Relaxed structures: P63/mmc Ru(10-10) on R-3m NaYS2(10-14)

8 cells of Ru(10-10) on 3 of NaYS2(10-14), with [1-21-6] along [3-2-1-1]; the film is strained by +4.2% and −1.2% in the plane and −0.8% along its normal. The learned potential PET-MAD placed the film on the substrate, for up to three pairs of terminations. DFT then relaxed up to 6 Å on each side of the interface, with the rest of the substrate held and the rest of the film rigid, and the same atoms of each slab alone.

The interface (Na21Ru80S42Y21), relaxed in r2SCAN+rVV10:
164
Lattice="3.9587 7.9919 0 -7.9174 7.9919 0 0 0 43.2" pbc="T T F"
S -5.935 6.346 7.163
S -1.977 6.346 7.163
S 1.982 6.346 7.163
Na -3.955 4.248 7.285
Na 0.003 4.247 7.285
Na -3.955 12.239 7.285
Y 0.002 0.126 7.447
S -1.979 2.053 7.362
Y -3.957 8.118 7.447
Y 0.002 8.118 7.447
S -5.938 10.045 7.362
S -1.979 10.045 7.362
S 0 0.292 10.088
Y -1.979 2.21 10.092
Na -5.94 6.169 10.081
Na -1.981 6.169 10.081
Na 1.978 6.169 10.081
S -3.959 8.284 10.088
S 0 8.284 10.088
Y -5.938 10.202 10.092
Y -1.979 10.202 10.092
S -3.96 4.085 10.183
S -0.001 4.085 10.183
S -3.96 12.077 10.183
Na 0 0.148 12.924
S -1.979 2.248 12.853
Y -3.959 4.144 12.924
Y 0 4.144 12.924
Na -3.959 8.14 12.924
Na 0 8.14 12.924
S -5.938 10.239 12.853
S -1.979 10.239 12.853
Y -3.959 12.136 12.924
S -5.938 6.041 12.995
S -1.979 6.041 12.995
S 1.979 6.041 12.995
Na -1.979 2.109 15.736
S -3.959 4.208 15.665
S 0 4.208 15.665
Y -5.938 6.105 15.736
Y -1.979 6.105 15.736
Y 1.979 6.105 15.736
Na -5.938 10.101 15.736
Na -1.979 10.101 15.736
S -3.959 12.2 15.665
S 0 0.01 15.807
S -3.959 8.002 15.807
S 0 8.002 15.807
Y 0 0.074 18.548
Na -3.959 4.07 18.548
Na 0 4.07 18.548
S -5.938 6.169 18.478
S -1.979 6.169 18.478
S 1.979 6.169 18.478
Y -3.959 8.066 18.548
Y 0 8.066 18.548
Na -3.959 12.062 18.548
S -5.938 9.963 18.619
S -1.979 9.963 18.619
S 1.979 9.963 18.619
S -0.007 0.135 21.265
Na -5.935 6.002 21.334
Na 2.003 6.013 21.311
S -3.972 8.091 21.27
S 0.019 8.133 21.263
Y -1.945 2.093 21.422
S 0.031 3.969 21.435
Na -1.999 5.985 21.353
Y -5.954 10.022 21.391
Y -1.985 9.997 21.36
S -3.944 11.895 21.377
S -0.028 11.899 21.506
Na 0.07 7.948 23.882
Na 3.91 7.918 23.969
Na -3.952 7.95 23.984
Y -3.983 11.929 24.097
S -1.819 2.15 24.215
Y 0.183 4.106 24.234
S -2.065 9.83 24.176
S -6.003 9.935 24.174
S 2.065 6.018 24.264
Y -0.164 11.719 24.278
S -5.904 5.962 24.64
S -2.101 5.779 24.669
Ru -0.09 1.923 26.248
Ru -2.013 3.88 26.236
Ru -4.022 5.933 26.23
Ru 1.007 6.826 26.335
Ru -5.971 7.902 26.254
Ru -1.078 8.966 26.331
Ru -2.916 10.818 26.326
Ru -5.082 12.971 26.354
Ru -1.531 6.385 26.969
Ru 1.433 9.4 27.019
Ru -5.501 10.395 26.961
Ru -2.518 13.402 26.96
Ru 0.445 4.403 27.082
Ru 3.42 7.426 27.051
Ru -3.534 8.416 27.053
Ru -0.53 11.387 27.089
Ru -3.012 4.912 28.543
Ru -5.013 6.889 28.531
Ru -0.055 7.89 28.513
Ru -6.973 8.914 28.529
Ru -3.992 11.895 28.51
Ru -1.022 2.896 28.557
Ru 1.917 5.92 28.588
Ru -2.012 9.887 28.6
Ru -4.516 9.41 29.248
Ru 1.467 3.377 29.267
Ru -0.574 5.419 29.277
Ru -2.509 7.392 29.255
Ru 2.423 8.412 29.263
Ru 0.479 10.389 29.277
Ru -1.541 12.415 29.274
Ru -3.509 14.389 29.255
Ru -5.986 7.904 30.85
Ru -0.045 1.908 30.858
Ru -2.027 3.905 30.862
Ru -4.004 5.906 30.854
Ru 0.944 6.9 30.864
Ru -1.039 8.901 30.862
Ru -3.02 10.906 30.865
Ru -4.986 12.891 30.866
Ru 0.448 4.406 31.592
Ru -1.531 6.404 31.592
Ru 3.418 7.403 31.592
Ru -3.51 8.402 31.592
Ru 1.438 9.401 31.592
Ru -5.489 10.4 31.592
Ru -0.541 11.399 31.592
Ru -2.521 13.397 31.592
Ru -1.035 2.906 33.182
Ru -3.014 4.904 33.182
Ru 1.934 5.903 33.182
Ru -4.993 6.902 33.182
Ru -0.045 7.901 33.182
Ru -6.973 8.9 33.182
Ru -2.024 9.899 33.182
Ru -4.004 11.897 33.182
Ru 1.442 3.406 33.929
Ru -0.538 5.404 33.929
Ru -2.517 7.402 33.929
Ru 2.431 8.401 33.929
Ru -4.496 9.4 33.929
Ru 0.452 10.399 33.929
Ru -1.527 12.397 33.929
Ru -3.507 14.395 33.929
Ru -0.044 1.909 35.461
Ru -2.023 3.907 35.461
Ru -4.002 5.905 35.461
Ru 0.946 6.904 35.461
Ru -5.982 7.903 35.461
Ru -1.033 8.902 35.461
Ru -3.013 10.9 35.461
Ru -4.992 12.898 35.461
Ru 0.451 4.403 36.096
Ru -1.528 6.401 36.096
Ru 3.42 7.4 36.096
Ru -3.508 8.399 36.096
Ru 1.441 9.398 36.096
Ru -5.487 10.397 36.096
Ru -0.539 11.396 36.096
Ru -2.518 13.394 36.096

The strained slab of P63/mmc Ru(10-10) alone (Ru80), relaxed in r2SCAN+rVV10:
80
Lattice="3.9587 7.9919 0 -7.9174 7.9919 0 0 0 23.04" pbc="T T F"
Ru -0.005 1.94 6.634
Ru -1.984 3.938 6.634
Ru -3.963 5.936 6.634
Ru 0.985 6.935 6.634
Ru -5.943 7.934 6.634
Ru -0.994 8.933 6.634
Ru -2.974 10.931 6.634
Ru -4.953 12.928 6.634
Ru 0.49 4.439 7.302
Ru -1.49 6.437 7.302
Ru 3.459 7.436 7.302
Ru -3.469 8.435 7.302
Ru 1.48 9.434 7.302
Ru -5.448 10.432 7.302
Ru -0.5 11.431 7.302
Ru -2.479 13.43 7.302
Ru -0.994 2.939 8.823
Ru -2.974 4.937 8.823
Ru 1.975 5.936 8.823
Ru -4.953 6.935 8.823
Ru -0.004 7.934 8.823
Ru -6.932 8.933 8.823
Ru -1.984 9.932 8.823
Ru -3.963 11.93 8.823
Ru 1.48 3.439 9.561
Ru -0.499 5.437 9.561
Ru -2.479 7.435 9.561
Ru 2.469 8.434 9.561
Ru -4.458 9.433 9.561
Ru 0.49 10.432 9.561
Ru -1.489 12.43 9.561
Ru -3.469 14.428 9.561
Ru -0.005 1.941 11.157
Ru -1.985 3.939 11.157
Ru -3.964 5.937 11.157
Ru 0.984 6.936 11.157
Ru -5.944 7.935 11.157
Ru -0.995 8.934 11.157
Ru -2.974 10.932 11.157
Ru -4.954 12.93 11.157
Ru 0.489 4.439 11.881
Ru -1.49 6.437 11.881
Ru 3.458 7.436 11.881
Ru -3.47 8.435 11.881
Ru 1.479 9.434 11.881
Ru -5.449 10.433 11.881
Ru -0.5 11.432 11.881
Ru -2.48 13.43 11.881
Ru -0.994 2.939 13.471
Ru -2.974 4.937 13.471
Ru 1.975 5.936 13.471
Ru -4.953 6.935 13.471
Ru -0.004 7.934 13.471
Ru -6.932 8.933 13.471
Ru -1.984 9.932 13.471
Ru -3.963 11.93 13.471
Ru 1.482 3.439 14.217
Ru -0.497 5.437 14.217
Ru -2.476 7.435 14.217
Ru 2.472 8.434 14.217
Ru -4.456 9.433 14.217
Ru 0.493 10.432 14.217
Ru -1.487 12.43 14.217
Ru -3.466 14.428 14.217
Ru -0.003 1.942 15.75
Ru -1.982 3.94 15.75
Ru -3.962 5.938 15.75
Ru 0.987 6.937 15.75
Ru -5.941 7.936 15.75
Ru -0.993 8.935 15.75
Ru -2.972 10.933 15.75
Ru -4.951 12.931 15.75
Ru 0.492 4.436 16.385
Ru -1.488 6.434 16.385
Ru 3.461 7.433 16.385
Ru -3.467 8.432 16.385
Ru 1.481 9.431 16.385
Ru -5.446 10.43 16.385
Ru -0.498 11.429 16.385
Ru -2.477 13.427 16.385
